Relaxed point defects in Mg3Al14O24 (Cm)

Each is one defect in a periodic cell, named by the atoms that it adds and removes. Nearby atoms may have rearranged, and its site needn't be the most stable one. Unless it was free, the lattice is the bulk crystal's, which may come from another functional.

One interstitial O atom (Al28Mg6O49, charge -2), loosely relaxed in r2SCAN:
83
Lattice="-9.2863 -2.8395 -0.0035 3.3432 -5.6791 -7.2884 -3.3432 -5.6791 7.2884" pbc="T T T"
O -3.659 -6.927 -5.4
O 0.988 -5.666 -5.124
Al -2.431 -5.636 -4.753
Al -7.143 -9.899 -4.523
Al -7.13 -7.097 -4.508
Mg -4.116 -8.431 -4.259
O -1.177 -6.934 -4.166
O -1.155 -4.372 -4.196
O -5.935 -5.687 -4.012
O -6.047 -8.502 -3.925
Al -0.068 -5.652 -3.381
O -3.356 -5.49 -3.28
O 1.272 -6.902 -2.875
O 1.246 -4.433 -2.884
O -3.145 -8.431 -2.623
Al -5.051 -11.336 -2.419
Al -4.991 -5.675 -2.387
Al -6.711 -8.497 -2.149
Al -2.137 -9.834 -2.048
Mg -8.389 -11.337 -1.854
Al -2.578 -4.386 -1.861
Mg -8.277 -5.67 -1.819
O -1.117 -5.673 -1.807
Al -2.445 -7.055 -1.737
O -5.622 -9.913 -1.574
O -5.776 -7.065 -1.576
O -5.69 -4.245 -1.57
O -0.974 -8.502 -1.401
O -0.865 -2.732 -1.378
O -3.693 -5.764 -1.185
O -7.403 -8.502 -0.387
O -7.355 -2.823 -0.39
O -2.676 -9.957 -0.271
O -2.656 -1.365 -0.269
O -7.431 -11.364 -0.2
O -7.431 -5.645 -0.072
Mg -0.075 -5.661 -0.044
O -2.604 -4.123 -0.037
O -2.589 -7.221 0.071
Al -6.197 -12.798 0.183
Al -6.212 -9.877 0.174
Al -6.225 -7.096 0.235
Al -6.198 -4.219 0.23
Al -1.57 -2.757 0.324
Al -1.582 -8.599 0.37
Al -3.306 -5.664 0.544
Al -3.236 -11.346 0.601
O -5.019 -11.343 0.748
O -5.147 -8.46 0.882
O -5.139 -2.845 0.896
O -5.079 -5.647 0.976
O -9.637 -12.628 1.087
O -9.605 -10.107 1.095
O -9.615 -6.906 1.102
O -9.64 -4.39 1.115
Al -8.288 -11.342 1.468
Al -8.316 -5.659 1.545
O -6.999 -10.053 1.831
O -7.037 -6.923 2.059
O -7.043 -4.39 2.057
O -2.351 -8.542 2.205
O -2.425 -5.65 2.206
O -2.358 -2.798 2.2
Al -4.17 -8.487 2.351
Al -4.176 -2.814 2.363
Al -10.46 -9.93 2.736
Al -10.473 -7.098 2.727
Al -5.85 -5.656 2.71
Mg -7.429 -8.589 3.031
O -9.375 -8.509 3.329
O -4.586 -6.977 3.331
O -9.271 -5.652 3.29
O -4.59 -4.318 3.341
Al -3.302 -5.658 3.916
O -11.295 -7.242 4.397
O -2.03 -6.916 4.388
O -6.601 -5.642 4.533
O -6.444 -8.533 4.669
Al -9.987 -8.507 5.124
Al -5.423 -7.174 5.253
O -4.255 -5.635 5.491
O -8.927 -7.088 5.716
Mg -3.338 -5.685 7.245

One interstitial O atom (Al28Mg6O49, charge -1, atomic moments summing to 0.9 μB), loosely relaxed in r2SCAN:
83
Lattice="-9.2863 -2.8395 -0.0035 3.3432 -5.6791 -7.2884 -3.3432 -5.6791 7.2884" pbc="T T T"
O -3.669 -6.895 -5.284
O 0.941 -5.675 -5.098
Al -0.872 -8.481 -4.869
Al -2.465 -5.602 -4.68
Al -7.15 -9.917 -4.532
Al -7.131 -7.107 -4.499
Mg -4.125 -8.477 -4.241
O -1.194 -4.33 -4.064
O -1.257 -6.925 -4.028
O -5.947 -5.696 -4.005
O -6.057 -8.522 -3.925
Al -0.033 -5.659 -3.364
O -3.451 -5.098 -3.196
O 1.277 -6.928 -2.879
O 1.257 -4.441 -2.882
O -3.085 -8.47 -2.655
Al -5.05 -11.349 -2.425
Al -5.067 -5.657 -2.382
Al -2.133 -9.873 -2.058
Al -6.705 -8.517 -2.139
Al -2.283 -4.142 -2.012
Mg -8.33 -11.361 -1.83
Al -2.208 -7.179 -1.794
Mg -8.305 -5.68 -1.824
O -1.049 -5.667 -1.796
O -5.62 -9.933 -1.561
O -5.812 -7.058 -1.566
O -3.594 -6.055 -1.454
O -5.658 -4.238 -1.522
O -0.934 -8.528 -1.39
O -0.932 -2.804 -1.432
O -7.4 -8.529 -0.377
O -7.351 -2.812 -0.367
O -2.67 -9.962 -0.275
O -2.659 -1.357 -0.266
O -7.419 -11.383 -0.151
O -2.685 -4.153 -0.204
O -7.459 -5.644 -0.086
O -2.564 -7.206 0.03
Mg -0.05 -5.682 -0.022
Al -6.194 -12.791 0.226
Al -6.203 -9.885 0.194
Al -6.247 -7.11 0.233
Al -6.213 -4.212 0.248
Al -1.645 -2.791 0.324
Al -1.595 -8.619 0.394
Al -3.293 -5.665 0.453
Al -3.242 -11.342 0.604
O -5.015 -11.337 0.828
O -5.143 -8.474 0.897
O -5.057 -5.655 0.887
O -5.159 -2.82 0.946
O -9.643 -12.643 1.104
O -9.617 -10.126 1.1
O -9.67 -6.914 1.076
O -9.674 -4.411 1.094
Al -8.302 -11.348 1.493
Al -8.339 -5.668 1.524
O -7.011 -10.05 1.858
O -7.039 -6.924 2.028
O -7.039 -4.407 2.035
O -2.368 -8.553 2.199
O -2.423 -5.646 2.167
O -2.402 -2.806 2.171
Al -4.183 -8.473 2.371
Al -10.474 -9.926 2.731
Al -10.483 -7.112 2.722
Al -5.839 -5.665 2.682
Mg -7.446 -8.582 3.051
O -9.383 -8.517 3.333
O -4.567 -6.947 3.301
O -9.277 -5.669 3.276
O -4.585 -4.333 3.338
Al -3.296 -5.658 3.894
O -11.297 -7.25 4.388
O -2.028 -6.923 4.39
O -6.599 -5.618 4.525
O -6.444 -8.362 4.63
Al -9.976 -8.505 5.14
Al -5.44 -7.083 5.262
O -4.239 -5.647 5.495
O -8.937 -7.078 5.743
Mg -3.333 -5.689 7.26

One interstitial Mg atom (Al28Mg7O48, charge +2), loosely relaxed in r2SCAN:
83
Lattice="-9.2863 -2.8395 -0.0035 3.3432 -5.6791 -7.2884 -3.3432 -5.6791 7.2884" pbc="T T T"
O -3.657 -6.976 -5.303
O 0.966 -5.712 -5.102
Al -2.475 -5.713 -4.581
Al -7.092 -9.935 -4.532
Al -7.104 -7.125 -4.533
Mg -4.115 -8.519 -4.222
O -1.204 -7.021 -4.003
O -5.902 -5.676 -3.992
O -1.196 -4.406 -4.009
O -6.014 -8.531 -3.938
Al 0.072 -5.726 -3.345
O -7.907 -9.807 -2.896
O -7.94 -7.287 -2.886
O -3.256 -5.777 -2.816
O -3.068 -8.544 -2.676
Al -4.997 -5.718 -2.431
Al -6.593 -8.537 -2.133
Mg -2.012 -4.28 -2.121
Al -2.138 -9.896 -2.006
Al -2.127 -7.163 -2.025
Mg -8.358 -11.33 -1.81
O -0.827 -5.819 -1.76
Mg -8.324 -5.721 -1.822
O -5.564 -9.995 -1.527
O -5.581 -7.075 -1.521
O -5.386 -4.175 -1.476
O -0.949 -8.559 -1.401
O -0.913 -2.739 -1.386
Al -4.1 -2.847 -0.912
O -7.283 -8.537 -0.362
O -7.286 -2.858 -0.377
O -2.679 -7.06 -0.253
O -2.856 -1.504 -0.297
O -2.684 -9.992 -0.248
O -2.88 -4.131 -0.226
O -7.402 -11.38 -0.135
O -7.39 -5.677 -0.131
Mg -9.211 -8.577 -0.038
Al -6.147 -7.151 0.247
Al -6.259 -12.767 0.287
Al -6.149 -9.921 0.25
Al -1.663 -8.526 0.331
Al -6.247 -4.289 0.292
Al -1.569 -2.847 0.332
Al -3.257 -11.363 0.63
Al -3.239 -5.676 0.62
O -5.01 -2.849 0.797
O -5.023 -11.395 0.878
O -5.011 -5.677 0.902
O -5.111 -8.528 0.959
O -9.664 -6.961 1.044
O -9.651 -12.617 1.093
O -9.648 -10.118 1.088
O -9.659 -4.432 1.071
Al -8.321 -11.365 1.502
Al -8.307 -5.699 1.496
O -7.001 -10.139 2.013
O -7.001 -6.927 2.009
O -6.994 -4.412 2.005
O -2.355 -2.857 2.147
O -2.368 -8.52 2.164
O -2.387 -5.683 2.216
Al -4.159 -8.552 2.416
Al -4.153 -2.861 2.431
Al -10.438 -9.947 2.744
Al -10.437 -7.12 2.742
Al -5.816 -5.682 2.7
Mg -7.432 -8.533 3.002
O -9.219 -5.713 3.267
O -4.538 -4.396 3.302
O -9.353 -8.526 3.365
O -4.574 -7.03 3.377
Al -3.272 -5.671 3.945
O -11.254 -9.785 4.433
O -11.248 -7.253 4.433
O -6.562 -5.683 4.52
O -6.595 -8.427 4.762
Al -8.346 -5.688 4.861
Al -10.028 -8.526 5.125
Al -5.365 -7.119 5.184
O -4.235 -5.67 5.528
O -8.757 -7.206 5.819
Mg -12.586 -8.503 7.277

O in place of one Mg atom (Al28Mg5O49, charge +2), loosely relaxed in r2SCAN:
82
Lattice="-9.2863 -2.8395 -0.0035 3.3432 -5.6791 -7.2884 -3.3432 -5.6791 7.2884" pbc="T T T"
O -3.696 -6.915 -5.287
O 0.887 -5.678 -5.062
Al -0.895 -8.521 -4.81
Al -2.507 -5.665 -4.558
Al -7.166 -9.949 -4.51
Al -7.162 -7.089 -4.545
O -4.058 -8.548 -4.142
O -5.945 -5.682 -4.035
O -6.13 -8.512 -3.893
O -1.257 -4.388 -3.91
O -1.327 -7.018 -3.85
Al 0.044 -5.649 -3.319
O -3.509 -8.548 -3.018
O -7.962 -7.239 -2.862
O 1.292 -6.935 -2.838
O -3.272 -5.718 -2.743
Al -5.074 -11.347 -2.395
Al -5.079 -5.694 -2.425
Al -6.641 -8.509 -2.081
Al -2.055 -10.07 -1.979
Al -2.066 -6.976 -1.995
Al -2.154 -4.184 -2.009
Mg -8.4 -11.371 -1.789
Mg -8.33 -5.663 -1.758
O -0.89 -5.629 -1.722
O -5.595 -9.934 -1.492
O -1.147 -8.518 -1.546
O -5.6 -7.084 -1.493
O -5.577 -4.28 -1.534
O -0.961 -2.844 -1.39
O -7.295 -2.847 -0.359
O -2.78 -9.951 -0.312
O -7.338 -8.505 -0.318
O -2.778 -7.084 -0.318
O -2.722 -4.278 -0.259
O -2.727 -1.408 -0.256
O -7.438 -11.381 -0.091
Mg -9.266 -8.483 0.03
O -7.412 -5.636 -0.039
Mg -9.205 -2.872 0.065
Al -6.157 -12.823 0.235
Al -6.138 -4.213 0.231
Al -6.198 -9.911 0.288
Al -1.785 -8.519 0.327
Al -6.191 -7.112 0.296
Al -1.718 -2.839 0.355
Al -3.276 -11.367 0.612
Al -3.276 -5.673 0.613
O -5.043 -11.365 0.938
O -9.743 -12.603 1.045
O -9.744 -10.109 1.041
O -5.18 -8.512 1.024
O -5.037 -5.663 0.954
O -5.133 -2.841 0.984
O -9.715 -6.925 1.11
O -9.714 -4.431 1.118
Al -8.41 -11.353 1.494
Al -8.401 -5.681 1.543
O -7.067 -10.141 2.034
O -7.052 -6.885 2.062
O -7.028 -4.43 2.054
O -2.448 -8.516 2.155
O -2.455 -5.678 2.222
O -2.444 -2.841 2.199
Al -4.24 -8.518 2.496
Al -10.497 -9.924 2.75
Al -10.503 -7.108 2.778
Al -5.831 -5.698 2.755
Mg -7.494 -8.517 3.04
O -9.408 -8.519 3.339
O -9.292 -5.673 3.306
O -4.589 -6.974 3.394
O -4.66 -4.344 3.451
Al -3.287 -5.711 3.986
O -11.293 -9.795 4.42
O -2.039 -4.425 4.44
O -6.441 -8.519 4.596
O -6.606 -5.65 4.568
Al -9.953 -8.524 5.156
Al -5.491 -7.175 5.286
O -4.215 -5.732 5.591
O -8.925 -7.089 5.765

O in place of one Mg atom (Al28Mg5O49, charge -2), loosely relaxed in r2SCAN:
82
Lattice="-9.2863 -2.8395 -0.0035 3.3432 -5.6791 -7.2884 -3.3432 -5.6791 7.2884" pbc="T T T"
O -3.732 -6.885 -5.329
O 0.88 -5.662 -5.106
Al -0.842 -8.529 -4.778
Al -2.532 -5.68 -4.591
Al -7.141 -9.917 -4.533
Al -7.185 -7.1 -4.535
Mg -4.154 -8.503 -4.33
O -6.05 -8.48 -3.965
O -1.264 -6.973 -3.966
O -5.954 -5.675 -4.008
O -1.26 -4.39 -3.949
Al 0.038 -5.713 -3.323
O -7.933 -9.707 -2.92
O 1.292 -4.385 -2.879
O -3.144 -8.51 -2.75
O -3.275 -5.693 -2.777
Al -5.122 -11.372 -2.396
Al -5.059 -5.714 -2.434
Al -6.664 -8.554 -2.145
Al -2.178 -9.855 -2.022
Al -2.155 -7.179 -2.033
Al -2.151 -4.222 -2.033
Mg -8.346 -5.675 -1.772
O -0.952 -5.677 -1.763
O -5.598 -9.952 -1.501
O -5.592 -7.109 -1.54
O -5.543 -4.307 -1.545
O -1.084 -8.521 -1.389
O -0.964 -2.837 -1.417
O -7.682 -12.195 -0.472
O -7.251 -3.015 -0.387
O -2.803 -9.95 -0.266
O -7.312 -8.429 -0.347
O -2.795 -7.065 -0.285
O -2.722 -4.258 -0.273
O -2.748 -1.418 -0.267
Mg -9.119 -13.855 -0.164
O -7.776 -10.779 -0.128
Mg -9.241 -8.629 -0.061
O -7.398 -5.701 -0.106
Al -6.14 -12.921 0.219
Al -6.181 -7.107 0.249
Al -6.148 -4.293 0.241
Al -6.193 -9.844 0.253
Al -1.753 -8.5 0.308
Al -1.676 -2.82 0.328
Al -3.294 -11.366 0.591
Al -3.257 -5.66 0.602
O -5.109 -11.371 0.844
O -5.025 -5.685 0.907
O -5.154 -8.501 0.992
O -5.122 -2.877 1.016
O -9.77 -12.552 1.116
O -0.526 -7.226 1.135
O -9.684 -6.946 1.067
O -9.68 -4.397 1.062
Al -8.421 -11.293 1.517
Al -8.35 -5.665 1.485
O -7.033 -6.916 2.03
O -7.028 -4.44 2.012
O -7.042 -10.087 2.06
O -2.403 -2.84 2.147
O -2.472 -8.51 2.178
O -2.459 -5.681 2.197
Al -4.249 -8.51 2.488
Al -5.868 -5.672 2.739
Al -10.54 -9.923 2.769
Al -10.484 -7.111 2.771
Mg -7.484 -8.495 3.048
O -9.381 -8.556 3.325
O -9.261 -5.679 3.261
O -4.604 -6.966 3.369
O -4.601 -4.385 3.358
Al -3.3 -5.642 3.981
O -11.255 -7.351 4.37
O -2.043 -6.979 4.416
O -6.643 -5.672 4.54
O -6.415 -8.518 4.589
Al -9.962 -8.521 5.132
Al -5.503 -7.127 5.27
O -4.299 -5.67 5.537
O -8.815 -7.175 5.748

O in place of one Mg atom (Al28Mg5O49, charge -4), loosely relaxed in r2SCAN:
82
Lattice="-9.2863 -2.8395 -0.0035 3.3432 -5.6791 -7.2884 -3.3432 -5.6791 7.2884" pbc="T T T"
Mg 3.221 -5.644 -7.162
O -3.716 -6.822 -5.351
O 1.218 -5.674 -5.15
O -0.933 -6.492 -4.926
Al -0.976 -8.394 -4.77
Al -2.542 -5.588 -4.758
Al -6.98 -9.85 -4.465
Al -7.07 -7.178 -4.387
O -5.862 -8.474 -3.934
O -6.011 -5.624 -3.923
O -1.434 -4.289 -3.941
Al 0.075 -5.889 -3.358
O -0.99 -7.743 -3.146
O -7.903 -9.883 -2.977
O 1.091 -4.368 -3.002
O -3.286 -5.723 -2.787
O -3.321 -8.604 -2.421
Al -5.051 -8.498 -2.403
Al -5.058 -5.57 -2.401
Al -2.171 -4.261 -2.097
Mg 0.605 -8.456 -1.958
Al -2.158 -7.254 -1.932
Al -2.289 -9.998 -1.842
Mg -8.433 -5.76 -1.823
O -0.964 -5.701 -1.766
O -5.524 -9.95 -1.584
O -5.441 -7.029 -1.5
O -5.697 -4.243 -1.483
O -1.057 -2.865 -1.398
O -1.117 -8.77 -1.105
O -2.771 -4.341 -0.308
O -7.473 -2.842 -0.34
O -7.637 -11.286 -0.24
O -7.423 -8.462 -0.229
O -2.772 -7.109 -0.21
O -2.826 -1.464 -0.209
O -2.87 -10.083 -0.082
O -7.475 -5.721 -0.143
Mg -0.027 -5.707 -0.021
Al -6.362 -9.864 0.095
Al -6.276 -7.148 0.232
Al -6.323 -12.781 0.262
Al -6.304 -4.209 0.339
Al -1.792 -2.885 0.371
Al -1.838 -8.618 0.492
O -5.261 -11.229 0.572
Al -3.336 -5.691 0.627
Al -3.441 -11.508 0.841
O -5.191 -8.492 0.926
O -5.095 -5.703 0.903
O -5.247 -2.85 0.976
O -9.779 -10.079 1.14
O -9.749 -6.982 1.093
O -9.718 -4.504 1.081
O -9.729 -12.559 1.206
Al -8.399 -11.332 1.454
Al -8.381 -5.714 1.494
O -7.155 -10.053 1.985
O -7.111 -4.497 1.993
O -7.092 -6.947 2.053
O -2.504 -2.967 2.111
O -2.533 -8.442 2.188
O -2.522 -5.702 2.236
Al -4.318 -8.507 2.443
Al -5.947 -5.655 2.724
Al -1.296 -7.097 2.787
Al -1.316 -4.26 2.765
Mg -7.579 -8.515 3.035
O -9.302 -5.746 3.28
O -9.505 -8.519 3.39
O -4.701 -7.014 3.391
O -4.713 -4.456 3.361
Al -3.452 -5.688 3.983
O -2.15 -4.443 4.434
O -2.133 -6.944 4.456
O -6.71 -5.746 4.606
O -6.582 -8.558 4.654
Al -8.499 -5.765 4.898
Al -10.127 -8.53 5.195
Al -5.615 -7.194 5.321
O -4.379 -5.748 5.601
O -9.079 -7.139 5.76

O in place of one Mg atom (Al28Mg5O49, charge +1, atomic moments summing to 0.9 μB), loosely relaxed in r2SCAN:
82
Lattice="-9.2863 -2.8395 -0.0035 3.3432 -5.6791 -7.2884 -3.3432 -5.6791 7.2884" pbc="T T T"
Mg -5.876 -8.541 -7.221
O -3.698 -6.881 -5.306
O 0.871 -5.678 -5.07
Al -0.905 -8.518 -4.816
Al -2.529 -5.662 -4.576
Al -7.148 -9.917 -4.504
Al -7.144 -7.112 -4.529
O -5.952 -5.67 -4.03
O -3.826 -8.592 -3.93
O -6.135 -8.508 -3.911
O -1.324 -7.012 -3.866
O -1.273 -4.387 -3.919
Al 0.032 -5.653 -3.323
O 1.293 -4.389 -2.857
O 1.275 -6.94 -2.846
O -3.308 -8.549 -2.75
O -3.279 -5.704 -2.75
Al -5.08 -11.338 -2.397
Al -5.079 -5.696 -2.434
Al -6.631 -8.506 -2.125
Al -2.088 -10.031 -1.995
Al -2.096 -7.024 -2.023
Al -2.164 -4.193 -2.016
Mg -8.392 -11.363 -1.795
Mg -8.34 -5.664 -1.763
O -0.92 -5.644 -1.733
O -5.606 -9.932 -1.5
O -1.095 -8.523 -1.51
O -5.609 -7.075 -1.501
O -5.582 -4.277 -1.54
O -0.971 -2.842 -1.391
O -7.309 -2.847 -0.36
O -2.771 -9.952 -0.303
O -7.345 -8.495 -0.34
O -2.766 -7.09 -0.314
O -2.733 -4.28 -0.26
O -2.739 -1.407 -0.254
O -7.454 -11.361 -0.103
Mg -9.273 -8.498 0.008
O -7.416 -5.631 -0.039
Al -6.136 -4.207 0.222
Al -6.189 -12.81 0.255
Al -6.214 -9.904 0.269
Al -1.762 -8.523 0.328
Al -6.194 -7.119 0.276
Al -1.728 -2.838 0.352
Al -3.285 -11.36 0.611
Al -3.273 -5.684 0.608
O -5.05 -11.352 0.921
O -5.036 -5.672 0.937
O -5.175 -8.509 1.004
O -5.14 -2.838 0.978
O -9.741 -12.598 1.052
O -9.74 -10.103 1.052
O -9.722 -6.936 1.1
O -9.72 -4.439 1.107
Al -8.397 -11.355 1.499
Al -8.414 -5.694 1.541
O -7.073 -10.107 2.02
O -7.056 -6.901 2.044
O -7.01 -4.478 2.02
O -2.448 -8.514 2.153
O -2.457 -5.681 2.22
O -2.448 -2.846 2.19
Al -4.239 -8.527 2.479
Al -5.827 -5.719 2.745
Al -10.502 -9.929 2.751
Al -10.512 -7.104 2.773
Mg -7.501 -8.515 3.041
O -9.417 -8.515 3.346
O -9.293 -5.682 3.298
O -4.59 -6.984 3.383
O -4.649 -4.358 3.432
Al -3.3 -5.704 3.986
O -11.303 -9.787 4.422
O -2.042 -4.424 4.436
O -6.453 -8.517 4.602
O -6.611 -5.668 4.558
Al -9.961 -8.516 5.161
Al -5.505 -7.17 5.289
O -4.239 -5.721 5.583
O -8.939 -7.08 5.77

O in place of one Mg atom (Al28Mg5O49, charge -1, atomic moments summing to 0.9 μB), loosely relaxed in r2SCAN:
82
Lattice="-9.2863 -2.8395 -0.0035 3.3432 -5.6791 -7.2884 -3.3432 -5.6791 7.2884" pbc="T T T"
O -3.736 -6.882 -5.418
O 0.889 -5.663 -5.113
Al -0.838 -8.531 -4.766
Al -2.522 -5.68 -4.611
Al -7.147 -9.924 -4.516
Al -7.186 -7.111 -4.543
Mg -4.145 -8.492 -4.337
O -6.044 -8.482 -3.97
O -1.267 -6.966 -3.983
O -5.948 -5.674 -4.008
O -1.265 -4.386 -3.97
Al 0.036 -5.708 -3.327
O -7.938 -9.705 -2.909
O 1.292 -4.38 -2.885
O -3.137 -8.504 -2.756
O -3.293 -5.688 -2.809
Al -5.099 -11.367 -2.4
Al -5.065 -5.707 -2.416
Al -6.669 -8.543 -2.153
Al -2.158 -9.851 -2.024
Al -2.162 -7.168 -2.03
Al -2.165 -4.221 -2.034
Mg -8.354 -5.682 -1.778
O -0.962 -5.666 -1.775
O -5.6 -9.95 -1.507
O -5.607 -7.103 -1.533
O -5.568 -4.3 -1.529
O -1.077 -8.501 -1.405
O -0.973 -2.84 -1.413
O -7.687 -12.093 -0.594
O -2.791 -9.95 -0.267
O -7.317 -8.453 -0.343
O -2.783 -7.053 -0.272
O -2.729 -4.262 -0.27
O -7.268 -2.963 -0.349
O -2.745 -1.422 -0.264
O -7.756 -10.819 -0.203
O -7.415 -5.693 -0.1
Mg 0.016 -5.745 -0.054
Mg -9.222 -14.092 -0.049
Al -6.08 -12.942 0.218
Al -6.136 -9.816 0.246
Al -1.741 -8.501 0.287
Al -6.191 -7.101 0.252
Al -6.165 -4.29 0.26
Al -1.691 -2.836 0.335
Al -3.284 -11.365 0.588
Al -3.265 -5.655 0.618
O -5.102 -11.368 0.826
O -5.034 -5.682 0.918
O -5.14 -8.487 0.992
O -5.108 -2.887 1.021
O -9.732 -12.563 1.094
O -9.78 -10.071 1.127
O -9.69 -6.943 1.076
O -9.685 -4.403 1.07
Al -8.354 -5.677 1.502
Al -8.45 -11.29 1.579
O -7.055 -10.101 1.993
O -7.033 -6.918 2.028
O -7.032 -4.442 2.017
O -2.444 -8.509 2.165
O -2.456 -5.668 2.22
O -2.4 -2.842 2.168
Al -4.227 -8.504 2.485
Al -5.861 -5.675 2.746
Al -10.547 -9.91 2.766
Al -10.479 -7.104 2.786
Mg -7.482 -8.506 3.029
O -9.38 -8.555 3.337
O -9.261 -5.678 3.272
O -4.595 -6.972 3.375
O -4.594 -4.381 3.378
Al -3.304 -5.64 4.012
O -11.245 -7.339 4.411
O -2.037 -6.972 4.427
O -6.636 -5.674 4.54
O -6.43 -8.523 4.585
Al -9.965 -8.536 5.141
Al -5.508 -7.132 5.263
O -4.294 -5.684 5.56
O -8.834 -7.16 5.759

O in place of one Mg atom (Al28Mg5O49, charge -3, atomic moments summing to 0.9 μB), loosely relaxed in r2SCAN:
82
Lattice="-9.2863 -2.8395 -0.0035 3.3432 -5.6791 -7.2884 -3.3432 -5.6791 7.2884" pbc="T T T"
Mg 3.243 -5.656 -7.181
O -3.721 -6.842 -5.337
O 1.121 -5.621 -5.114
Al -0.987 -8.517 -4.829
O -0.999 -6.598 -4.727
Al -2.563 -5.615 -4.706
Al -7.035 -9.844 -4.451
Al -7.067 -7.133 -4.41
O -5.978 -5.616 -3.96
O -5.92 -8.478 -3.925
O -1.368 -4.314 -3.934
Al 0.102 -5.69 -3.365
O -1.126 -7.843 -3.201
O 1.263 -7.003 -2.993
O 1.152 -4.281 -2.976
O -3.284 -5.731 -2.79
O -3.357 -8.606 -2.416
Al -5.093 -8.514 -2.392
Al -5.07 -5.579 -2.409
Al -2.169 -4.252 -2.08
Al -2.292 -10.001 -1.884
Mg 0.7 -8.451 -1.911
Al -2.242 -7.211 -1.938
Mg -8.426 -5.699 -1.799
O -0.969 -5.722 -1.806
O -5.534 -9.978 -1.558
O -5.447 -7.031 -1.499
O -5.698 -4.251 -1.494
O -1.05 -2.864 -1.39
O -1.103 -8.719 -1.205
O -2.764 -4.349 -0.307
O -7.466 -2.848 -0.347
O -7.576 -11.302 -0.21
O -7.412 -8.483 -0.222
O -2.773 -7.108 -0.212
O -2.826 -1.462 -0.205
O -2.83 -10.068 -0.119
O -7.482 -5.717 -0.129
Mg -0.021 -5.692 -0.038
Al -6.329 -9.867 0.146
Al -6.285 -7.155 0.232
Al -6.317 -12.799 0.279
Al -6.314 -4.226 0.326
Al -1.79 -2.885 0.371
Al -1.808 -8.597 0.45
Al -3.342 -5.695 0.628
O -5.195 -11.252 0.684
Al -3.4 -11.481 0.804
O -5.184 -8.501 0.935
O -5.1 -5.709 0.904
O -5.242 -2.869 0.944
O -9.764 -10.082 1.11
O -9.752 -6.967 1.092
O -9.751 -4.48 1.105
O -9.728 -12.564 1.167
Al -8.387 -11.338 1.463
Al -8.393 -5.697 1.507
O -7.128 -10.065 2.002
O -7.108 -4.495 1.998
O -7.104 -6.949 2.051
O -2.521 -2.976 2.108
O -2.504 -8.448 2.167
O -2.517 -5.701 2.23
Al -4.292 -8.509 2.44
Al -5.953 -5.679 2.715
Al -1.282 -7.087 2.768
Al -1.312 -4.262 2.764
Mg -7.575 -8.517 3.032
O -9.333 -5.726 3.295
O -9.496 -8.51 3.382
O -4.69 -7.027 3.393
O -4.714 -4.482 3.355
Al -3.438 -5.698 3.982
O -2.117 -6.933 4.44
O -2.147 -4.431 4.433
O -6.563 -8.568 4.641
O -6.709 -5.753 4.594
Al -8.494 -5.776 4.894
Al -10.113 -8.527 5.191
Al -5.607 -7.195 5.313
O -4.372 -5.747 5.592
O -9.063 -7.14 5.777

O in place of one Al atom (Al27Mg6O49, charge +1), loosely relaxed in r2SCAN:
82
Lattice="-9.2863 -2.8395 -0.0035 3.3432 -5.6791 -7.2884 -3.3432 -5.6791 7.2884" pbc="T T T"
O -3.732 -6.935 -5.201
O 0.902 -5.688 -5.066
Al -0.877 -8.51 -4.848
Al -7.143 -9.942 -4.559
Al -7.163 -7.111 -4.552
Al -2.531 -5.681 -4.496
Mg -4.159 -8.588 -4.207
O -5.959 -5.684 -4
O -6.074 -8.518 -3.919
O -1.26 -6.995 -3.913
O -1.267 -4.372 -3.914
Al 0.003 -5.692 -3.333
O 1.285 -4.408 -2.875
O -7.938 -9.773 -2.847
O -3.107 -8.532 -2.658
O -3.285 -5.685 -2.73
Al -5.074 -5.681 -2.409
Al -6.729 -8.429 -2.178
O -5.254 -11.346 -2.088
Al -2.16 -9.92 -2.027
Al -2.156 -7.157 -2.013
Al -2.164 -4.207 -2.024
Mg -8.344 -11.372 -1.794
Mg -8.394 -5.672 -1.802
O -0.934 -5.687 -1.752
O -5.604 -7.117 -1.538
O -5.602 -4.244 -1.542
O -5.515 -10.172 -1.414
O -0.96 -8.532 -1.41
O -0.992 -2.831 -1.426
O -7.281 -8.594 -0.401
O -7.268 -2.757 -0.414
O -2.726 -9.965 -0.261
O -2.723 -7.093 -0.258
O -2.738 -4.271 -0.273
O -2.746 -1.399 -0.276
O -7.416 -11.361 -0.066
O -7.42 -5.674 -0.143
Mg -9.271 -8.539 -0.03
Al -6.169 -4.232 0.249
Al -1.709 -8.532 0.32
Al -6.173 -7.123 0.253
Al -1.718 -2.829 0.312
Al -6.248 -12.783 0.427
Al -6.248 -9.931 0.429
Al -3.28 -11.363 0.61
Al -3.252 -5.68 0.605
O -5.025 -5.678 0.87
O -5.059 -11.36 0.987
O -5.157 -8.551 0.965
O -9.701 -6.943 1.024
O -9.702 -4.402 1.024
O -5.16 -2.805 0.957
O -9.692 -12.615 1.086
O -9.689 -10.114 1.079
Al -8.383 -11.363 1.549
Al -8.349 -5.671 1.48
O -7.029 -6.926 1.972
O -7.025 -4.422 1.975
O -7.076 -10.11 2.085
O -2.443 -2.827 2.132
O -2.417 -8.533 2.156
O -2.407 -5.675 2.203
Al -4.221 -8.528 2.451
Al -10.498 -9.934 2.725
Al -10.477 -7.096 2.726
Al -5.849 -5.677 2.71
Mg -7.504 -8.45 3.059
O -9.373 -5.674 3.09
O -4.55 -6.989 3.301
O -4.54 -4.361 3.304
O -9.407 -8.525 3.36
Al -3.329 -5.671 3.925
O -11.261 -7.271 4.427
O -2.043 -6.958 4.397
O -6.395 -5.673 4.484
O -6.467 -8.509 4.618
Al -10.074 -8.622 5.096
Al -5.512 -7.118 5.253
O -4.21 -5.677 5.535
O -8.844 -6.824 5.863
Mg -12.595 -8.496 7.264
